Relaxed structures from a DFT study of the reaction H* + H* → H2(g) (recombinative desorption) at the two atoms of the upper terrace's last dimer (Si-H and Si-H) on H-covered Si(001)-2×1 with rebonded SB steps

They can include metastable forms and reference structures, such as a clean host or a free molecule. Learned potentials proposed many of the starting structures, and made any amorphous part.

A slab (H92Si204), relaxed in r2SCAN+rVV10 with the first 128 atoms held:
296
Lattice="15.3748 0 0 0 30.7495 0 0 0 25" pbc="T T F"
H 1.922 0.789 6
H 5.766 0.789 6
H 9.609 0.789 6
H 13.453 0.789 6
H 1.922 3.055 6
H 5.766 3.055 6
H 9.609 3.055 6
H 13.453 3.055 6
H 1.922 4.633 6
H 5.766 4.633 6
H 9.609 4.633 6
H 13.453 4.633 6
H 1.922 6.899 6
H 5.766 6.899 6
H 9.609 6.899 6
H 13.453 6.899 6
H 1.922 8.476 6
H 5.766 8.476 6
H 9.609 8.476 6
H 13.453 8.476 6
H 1.922 10.742 6
H 5.766 10.742 6
H 9.609 10.742 6
H 13.453 10.742 6
H 1.922 12.32 6
H 5.766 12.32 6
H 9.609 12.32 6
H 13.453 12.32 6
H 1.922 14.586 6
H 5.766 14.586 6
H 9.609 14.586 6
H 13.453 14.586 6
H 1.922 16.164 6
H 5.766 16.164 6
H 9.609 16.164 6
H 13.453 16.164 6
H 1.922 18.43 6
H 5.766 18.43 6
H 9.609 18.43 6
H 13.453 18.43 6
H 1.922 20.007 6
H 5.766 20.007 6
H 9.609 20.007 6
H 13.453 20.007 6
H 1.922 22.273 6
H 5.766 22.273 6
H 9.609 22.273 6
H 13.453 22.273 6
H 1.922 23.851 6
H 5.766 23.851 6
H 9.609 23.851 6
H 13.453 23.851 6
H 1.922 26.117 6
H 5.766 26.117 6
H 9.609 26.117 6
H 13.453 26.117 6
H 1.922 27.695 6
H 5.766 27.695 6
H 9.609 27.695 6
H 13.453 27.695 6
H 1.922 29.961 6
H 5.766 29.961 6
H 9.609 29.961 6
H 13.453 29.961 6
Si 1.922 1.922 6.968
Si 5.766 1.922 6.968
Si 9.609 1.922 6.968
Si 13.453 1.922 6.968
Si 1.922 5.766 6.968
Si 5.766 5.766 6.968
Si 9.609 5.766 6.968
Si 13.453 5.766 6.968
Si 1.922 9.609 6.968
Si 5.766 9.609 6.968
Si 9.609 9.609 6.968
Si 13.453 9.609 6.968
Si 1.922 13.453 6.968
Si 5.766 13.453 6.968
Si 9.609 13.453 6.968
Si 13.453 13.453 6.968
Si 1.922 17.297 6.968
Si 5.766 17.297 6.968
Si 9.609 17.297 6.968
Si 13.453 17.297 6.968
Si 1.922 21.14 6.968
Si 5.766 21.14 6.968
Si 9.609 21.14 6.968
Si 13.453 21.14 6.968
Si 1.922 24.984 6.968
Si 5.766 24.984 6.968
Si 9.609 24.984 6.968
Si 13.453 24.984 6.968
Si 1.922 28.828 6.968
Si 5.766 28.828 6.968
Si 9.609 28.828 6.968
Si 13.453 28.828 6.968
Si 0 1.922 8.327
Si 3.844 1.922 8.327
Si 7.687 1.922 8.327
Si 11.531 1.922 8.327
Si 0 5.766 8.327
Si 3.844 5.766 8.327
Si 7.687 5.766 8.327
Si 11.531 5.766 8.327
Si 0 9.609 8.327
Si 3.844 9.609 8.327
Si 7.687 9.609 8.327
Si 11.531 9.609 8.327
Si 0 13.453 8.327
Si 3.844 13.453 8.327
Si 7.687 13.453 8.327
Si 11.531 13.453 8.327
Si 0 17.297 8.327
Si 3.844 17.297 8.327
Si 7.687 17.297 8.327
Si 11.531 17.297 8.327
Si 0 21.14 8.327
Si 3.844 21.14 8.327
Si 7.687 21.14 8.327
Si 11.531 21.14 8.327
Si 0 24.984 8.327
Si 3.844 24.984 8.327
Si 7.687 24.984 8.327
Si 11.531 24.984 8.327
Si 0 28.828 8.327
Si 3.844 28.828 8.327
Si 7.687 28.828 8.327
Si 11.531 28.828 8.327
Si 0 3.844 9.63
Si 3.844 3.844 9.63
Si 7.688 3.844 9.63
Si 11.531 3.844 9.63
Si 3.863 11.526 9.616
Si 7.668 11.526 9.616
Si 11.551 11.526 9.616
Si 15.355 11.526 9.616
Si 3.863 26.911 9.616
Si 7.668 26.911 9.616
Si 11.551 26.911 9.616
Si 15.355 26.911 9.616
Si 3.869 15.38 9.669
Si 7.662 15.38 9.669
Si 11.556 15.38 9.669
Si 15.35 15.38 9.669
Si 3.877 19.218 9.711
Si 7.654 19.218 9.711
Si 11.564 19.218 9.711
Si 15.342 19.218 9.711
Si 3.869 23.056 9.669
Si 7.662 23.057 9.669
Si 11.556 23.056 9.669
Si 15.35 23.056 9.669
Si 3.846 7.718 9.794
Si 7.685 7.718 9.794
Si 11.533 7.718 9.794
Si 15.373 7.718 9.794
Si 3.846 30.719 9.794
Si 7.685 30.719 9.794
Si 11.533 30.719 9.794
Si 15.373 30.719 9.795
Si 1.922 3.844 10.944
Si 5.766 3.844 10.944
Si 9.609 3.844 10.944
Si 13.453 3.844 10.944
Si 1.922 11.497 10.869
Si 9.609 11.497 10.869
Si 1.922 26.94 10.869
Si 9.609 26.94 10.869
Si 5.765 11.58 10.958
Si 13.453 11.58 10.958
Si 1.922 15.381 10.953
Si 9.609 15.381 10.953
Si 1.922 19.218 11.006
Si 9.609 19.218 11.006
Si 1.922 23.056 10.953
Si 9.609 23.056 10.953
Si 5.766 26.857 10.958
Si 13.453 26.857 10.958
Si 5.766 15.428 11.073
Si 13.453 15.428 11.073
Si 5.765 23.009 11.073
Si 13.453 23.009 11.073
Si 1.922 7.758 11.234
Si 5.766 7.778 11.245
Si 9.609 7.758 11.234
Si 13.453 7.778 11.245
Si 5.766 19.218 11.174
Si 13.453 19.218 11.174
Si 1.922 30.679 11.234
Si 5.766 30.659 11.245
Si 9.609 30.679 11.234
Si 13.453 30.659 11.245
Si 1.922 13.394 12.161
Si 9.609 13.394 12.161
Si 1.922 25.043 12.161
Si 9.609 25.043 12.161
Si 5.766 13.47 12.338
Si 13.453 13.47 12.338
Si 1.922 17.269 12.304
Si 9.609 17.269 12.304
Si 1.922 21.168 12.304
Si 9.609 21.168 12.304
Si 5.766 24.966 12.338
Si 13.453 24.966 12.338
Si 1.922 2.01 12.428
Si 5.766 2.003 12.426
Si 9.609 2.01 12.428
Si 13.453 2.003 12.426
Si 1.922 5.678 12.428
Si 5.766 5.684 12.426
Si 9.609 5.678 12.428
Si 13.453 5.684 12.426
Si 1.922 9.849 12.525
Si 9.609 9.849 12.525
Si 1.922 28.588 12.525
Si 9.609 28.588 12.525
Si 5.766 9.879 12.559
Si 13.453 9.879 12.559
Si 5.766 17.272 12.556
Si 13.453 17.272 12.556
Si 5.766 21.164 12.556
Si 13.453 21.164 12.556
Si 5.766 28.558 12.559
Si 13.453 28.557 12.559
Si -0.001 2.638 13.641
Si 3.845 2.638 13.641
Si 7.686 2.638 13.641
Si 11.533 2.638 13.641
Si 3.845 5.049 13.641
Si 7.686 5.049 13.641
Si 11.533 5.049 13.641
Si 15.373 5.049 13.641
Si 0.062 13.134 13.567
Si 3.781 13.134 13.567
Si 7.75 13.134 13.567
Si 11.469 13.134 13.567
Si 0.062 25.303 13.567
Si 3.781 25.303 13.567
Si 7.75 25.303 13.567
Si 11.469 25.303 13.567
Si 0.024 10.635 13.736
Si 3.82 10.635 13.736
Si 7.711 10.635 13.736
Si 11.507 10.635 13.736
Si 0.024 27.802 13.736
Si 3.82 27.802 13.736
Si 7.711 27.802 13.736
Si 11.507 27.802 13.736
Si 0.116 17.181 13.804
Si 3.728 17.181 13.803
Si 7.803 17.181 13.804
Si 11.416 17.181 13.803
Si 0.116 21.256 13.804
Si 3.728 21.256 13.804
Si 7.803 21.256 13.803
Si 11.415 21.256 13.803
Si 0.712 15.067 14.9
Si 3.132 15.067 14.9
Si 8.399 15.067 14.9
Si 10.82 15.067 14.9
Si 0.712 23.37 14.9
Si 3.132 23.37 14.9
Si 8.399 23.369 14.9
Si 10.819 23.369 14.9
H -0.001 2.112 15.039
H 3.845 2.112 15.039
H 7.686 2.112 15.039
H 11.532 2.112 15.039
H -0.001 5.575 15.039
H 3.844 5.575 15.039
H 7.687 5.575 15.039
H 11.532 5.575 15.039
Si 0.715 19.218 14.98
Si 3.129 19.218 14.98
Si 8.402 19.219 14.98
Si 10.817 19.218 14.98
H 0.04 10.144 15.146
H 3.804 10.144 15.146
H 7.727 10.144 15.146
H 11.491 10.144 15.146
H 0.039 28.293 15.146
H 3.804 28.293 15.146
H 7.727 28.293 15.146
H 11.492 28.293 15.146
H 0.227 15.068 16.313
H 3.617 15.068 16.313
H 7.914 15.068 16.313
H 11.304 15.068 16.313
H 0.227 23.369 16.313
H 3.617 23.369 16.313
H 7.914 23.369 16.313
H 11.304 23.369 16.313
H 0.221 19.218 16.39
H 3.623 19.218 16.39
H 7.909 19.218 16.39
H 11.31 19.218 16.39
